Relaxed structures from a DFT study of an NbOI2-type monolayer of NbOBr2; at +4% strain along the metal-oxygen chain axis with the other axis held

They can include metastable forms, forms that only their symmetry keeps from distorting, and reference structures, such as a clean host or a free molecule. Many lattices were held, and may come from another functional.

A free-standing sheet (4 Br, 2 Nb and 2 O atoms), relaxed in r2SCAN+rVV10:
8
Lattice="4.0239 0 0 0 6.9988 0 0 0 19" pbc="T T F"
Br 0.051 0 7.402
Br 0.051 3.499 7.727
Nb 0.051 1.502 9.5
O 2.063 1.529 9.5
Nb 0.051 5.497 9.5
O 2.063 5.47 9.5
Br 0.051 3.499 11.273
Br 0.051 0 11.598

A free-standing sheet (4 Br, 2 Nb and 2 O atoms), relaxed in r2SCAN+rVV10:
8
Lattice="4.0239 0 0 0 6.9988 0 0 0 19" pbc="T T F"
Br 0.001 0 7.442
Br 3.978 3.499 7.773
Nb 0.243 1.502 9.533
O 2.019 1.536 9.533
Nb 0.243 5.497 9.533
O 2.019 5.462 9.533
Br 3.978 3.499 11.293
Br 0 0 11.623

A free-standing sheet (4 Br, 2 Nb and 2 O atoms), relaxed in r2SCAN+rVV10:
8
Lattice="4.0239 0 0 0 6.9988 0 0 0 19" pbc="T T F"
Br 0.051 0 7.399
Br 0.051 3.499 7.746
O 2.079 1.499 9.5
Nb 3.861 1.493 9.5
Nb 0.266 5.506 9.5
O 2.047 5.5 9.5
Br 0.051 3.499 11.254
Br 0.051 0 11.601

A free-standing sheet (4 Br, 2 Nb and 2 O atoms), relaxed in r2SCAN+rVV10 while held at one point of the path of reversal:
8
Lattice="4.0239 0 0 0 6.9988 0 0 0 19" pbc="T T F"
Br 0.051 0 7.432
Br 0.051 3.5 7.779
O 2.079 1.499 9.533
Nb 3.861 1.493 9.533
Nb 0.266 5.506 9.533
O 2.047 5.499 9.533
Br 0.051 3.499 11.286
Br 0.051 0 11.634

A free-standing sheet (4 Br, 2 Nb and 2 O atoms), relaxed in r2SCAN:
8
Lattice="4.0407 0 0 0 7.0329 0 0 0 19" pbc="T T F"
Br 0.051 0 7.405
Br 0.051 3.516 7.732
Nb 0.051 1.508 9.5
O 2.072 1.534 9.5
Nb 0.051 5.525 9.5
O 2.072 5.499 9.5
Br 0.051 3.516 11.268
Br 0.051 0 11.595

A free-standing sheet (4 Br, 2 Nb and 2 O atoms), relaxed in r2SCAN:
8
Lattice="4.0407 0 0 0 7.0329 0 0 0 19" pbc="T T F"
Br 0.001 0 7.444
Br 3.997 3.516 7.777
Nb 0.249 1.508 9.533
O 2.021 1.542 9.533
Nb 0.249 5.525 9.533
O 2.021 5.491 9.533
Br 3.996 3.517 11.288
Br 0 0 11.621

A free-standing sheet (4 Br, 2 Nb and 2 O atoms), relaxed in r2SCAN:
8
Lattice="4.0407 0 0 0 7.0329 0 0 0 19" pbc="T T F"
Br 0.051 0 7.401
Br 0.051 3.516 7.751
O 2.097 1.503 9.5
Nb 3.873 1.499 9.5
Nb 0.271 5.534 9.5
O 2.047 5.53 9.5
Br 0.051 3.516 11.249
Br 0.051 0 11.599

A free-standing sheet (4 Br, 2 Nb and 2 O atoms), relaxed in r2SCAN while held at one point of the path of reversal:
8
Lattice="4.0407 0 0 0 7.0329 0 0 0 19" pbc="T T F"
Br 0.051 0 7.433
Br 0.051 3.516 7.784
O 2.097 1.503 9.533
Nb 3.873 1.499 9.533
Nb 0.271 5.534 9.533
O 2.047 5.53 9.533
Br 0.052 3.516 11.281
Br 0.051 0 11.632

A free-standing sheet (4 Br, 2 Nb and 2 O atoms), relaxed in PBEsol:
8
Lattice="4.0181 0 0 0 6.9656 0 0 0 19" pbc="T T F"
Br 0.051 0 7.421
Br 0.051 3.483 7.741
Nb 0.051 1.501 9.5
O 2.06 1.527 9.5
O 2.06 5.438 9.5
Nb 0.051 5.465 9.5
Br 0.051 3.483 11.259
Br 0.051 0 11.579

A free-standing sheet (4 Br, 2 Nb and 2 O atoms), relaxed in PBEsol:
8
Lattice="4.0181 0 0 0 6.9656 0 0 0 19" pbc="T T F"
Br 0 0 7.463
Br 3.97 3.483 7.788
Nb 0.24 1.502 9.533
O 2.022 1.536 9.533
O 2.022 5.43 9.533
Nb 0.24 5.464 9.533
Br 3.97 3.483 11.277
Br 0 0 11.603

A free-standing sheet (4 Br, 2 Nb and 2 O atoms), relaxed in PBEsol:
8
Lattice="4.0181 0 0 0 6.9656 0 0 0 19" pbc="T T F"
Br 0.051 0 7.419
Br 0.051 3.483 7.763
O 2.068 1.497 9.5
Nb 3.855 1.491 9.5
Nb 0.266 5.474 9.5
O 2.052 5.469 9.5
Br 0.051 3.483 11.237
Br 0.051 0 11.581

A free-standing sheet (4 Br, 2 Nb and 2 O atoms), relaxed in PBEsol while held at one point of the path of reversal:
8
Lattice="4.0181 0 0 0 6.9656 0 0 0 19" pbc="T T F"
Br 0.051 0 7.452
Br 0.051 3.483 7.796
O 2.068 1.498 9.533
Nb 3.855 1.492 9.533
Nb 0.266 5.474 9.533
O 2.052 5.468 9.533
Br 0.052 3.482 11.27
Br 0.051 0 11.614

A free-standing sheet (4 Br, 2 Nb and 2 O atoms), relaxed in LDA:
8
Lattice="3.9665 0 0 0 6.9028 0 0 0 19" pbc="T T F"
Br 0.05 0 7.431
Br 0.05 3.451 7.747
Nb 0.05 1.49 9.5
O 2.034 1.517 9.5
Nb 0.05 5.413 9.5
O 2.034 5.386 9.5
Br 0.05 3.451 11.253
Br 0.05 0 11.569

A free-standing sheet (4 Br, 2 Nb and 2 O atoms), relaxed in LDA:
8
Lattice="3.9665 0 0 0 6.9028 0 0 0 19" pbc="T T F"
Br 0.001 0 7.472
Br 3.921 3.451 7.794
Nb 0.217 1.49 9.533
O 2.012 1.523 9.533
Nb 0.217 5.412 9.533
O 2.012 5.38 9.533
Br 3.921 3.451 11.272
Br 0.001 0 11.594

A free-standing sheet (4 Br, 2 Nb and 2 O atoms), relaxed in LDA:
8
Lattice="3.9665 0 0 0 6.9028 0 0 0 19" pbc="T T F"
Br 0.05 0 7.43
Br 0.05 3.451 7.767
O 2.021 1.49 9.5
Nb 3.822 1.481 9.5
Nb 0.245 5.422 9.5
O 2.046 5.413 9.5
Br 0.05 3.451 11.233
Br 0.05 0 11.57

A free-standing sheet (4 Br, 2 Nb and 2 O atoms), relaxed in LDA while held at one point of the path of reversal:
8
Lattice="3.9665 0 0 0 6.9028 0 0 0 19" pbc="T T F"
Br 0.051 0 7.462
Br 0.05 3.452 7.801
O 2.021 1.49 9.532
Nb 3.822 1.481 9.533
Nb 0.245 5.422 9.533
O 2.046 5.413 9.533
Br 0.051 3.451 11.265
Br 0.05 0 11.603
